Relaxed crystal structures

LiYO2 (P21/c), relaxed in r2SCAN+rVV10:
{"group": "P2_1/c", "cell": {"a": 6.162, "b": 6.098, "c": 6.272, "beta": 119.32}, "sites": [["Li", "4e", 0.204, 0.1584, 0.4283], ["Y", "4e", 0.2685, 0.632, 0.5246], ["O", "4e", 0.0476, 0.6064, 0.7379], ["O", "4e", 0.4838, 0.1766, 0.1478]]}

CsScO2 (Pna21), relaxed in r2SCAN+rVV10:
{"group": "Pna2_1", "cell": {"a": 6.199, "b": 8.629, "c": 6.156}, "sites": [["Cs", "4a", 0.4653, 0.1226, 0.5], ["Sc", "4a", 0.0357, 0.1249, 0.0097], ["O", "4a", 0.0141, 0.0533, 0.3138], ["O", "4a", 0.3308, 0.2029, 0.961]]}

NaScO2 (C2/c), relaxed in r2SCAN+rVV10:
{"group": "C2/c", "cell": {"a": 9.176, "b": 12.389, "c": 5.667, "beta": 146.09}, "sites": [["Sc", "4e", 0, 0.0573, 0.25], ["Sc", "4e", 0, 0.3163, 0.25], ["Na", "4e", 0, 0.5701, 0.25], ["Na", "4e", 0, 0.8058, 0.25], ["O", "8f", 0.231, 0.0621, 0.2507], ["O", "8f", 0.2588, 0.3134, 0.3084]]}

NaScO2 (Fd-3m), relaxed in r2SCAN+rVV10:
{"group": "Fd-3m", "origin": 2, "cell": {"a": 8.996}, "sites": [["Na", "16c", 0, 0, 0], ["Sc", "16d", 0.5, 0.5, 0.5], ["O", "32e", 0.2636, 0.2636, 0.2636]]}

NaScO2 (Cmme), relaxed in r2SCAN+rVV10:
{"group": "Cmme", "cell": {"a": 6.312, "b": 12.6, "c": 9.072}, "sites": [["Sc", "4e", 0.25, 0.25, 0], ["Sc", "4b", 0.25, 0, 0.5], ["Sc", "8m", 0, 0.121, 0.753], ["Na", "4a", 0.25, 0, 0], ["Na", "4f", 0.25, 0.25, 0.5], ["Na", "8m", 0, 0.1315, 0.2534], ["O", "8m", 0, 0.1374, 0.9863], ["O", "8m", 0, 0.1114, 0.5227], ["O", "8n", 0.2792, 0.25, 0.2348], ["O", "8l", 0.25, 0, 0.2646]]}

KYO2 (Fd-3m), relaxed in r2SCAN:
{"group": "Fd-3m", "origin": 2, "cell": {"a": 10.012}, "sites": [["K", "16c", 0, 0, 0], ["Y", "16d", 0.5, 0.5, 0.5], ["O", "32e", 0.2695, 0.2695, 0.2695]]}

LiScO2 (Fd-3m), relaxed in r2SCAN:
{"group": "Fd-3m", "origin": 2, "cell": {"a": 8.685}, "sites": [["Li", "16c", 0, 0, 0], ["Sc", "16d", 0.5, 0.5, 0.5], ["O", "32e", 0.2574, 0.2574, 0.2574]]}

NaScO2 (Fddd), relaxed in r2SCAN:
{"group": "Fddd", "origin": 1, "cell": {"a": 6.379, "b": 18.734, "c": 9.131}, "sites": [["Sc", "8a", 0, 0, 0], ["Sc", "16f", 0, 0.1697, 0], ["Na", "8b", 0.5, 0.5, 0.5], ["Na", "16f", 0, 0.6617, 0], ["O", "16g", 0, 0, 0.2358], ["O", "32h", 0.0287, 0.1668, 0.2304]]}

KScO2 (P63/mmc), relaxed in r2SCAN+rVV10:
{"group": "P6_3/mmc", "cell": {"a": 3.2, "c": 12.157}, "sites": [["K", "2c", "1/3", "2/3", 0.25], ["Sc", "2a", 0, 0, 0], ["O", "4f", "1/3", "2/3", 0.5895]]}

KYO2 (P63/mmc), relaxed in r2SCAN:
{"group": "P6_3/mmc", "cell": {"a": 3.451, "c": 12.423}, "sites": [["K", "2c", "1/3", "2/3", 0.25], ["Y", "2a", 0, 0, 0], ["O", "4f", "1/3", "2/3", 0.593]]}
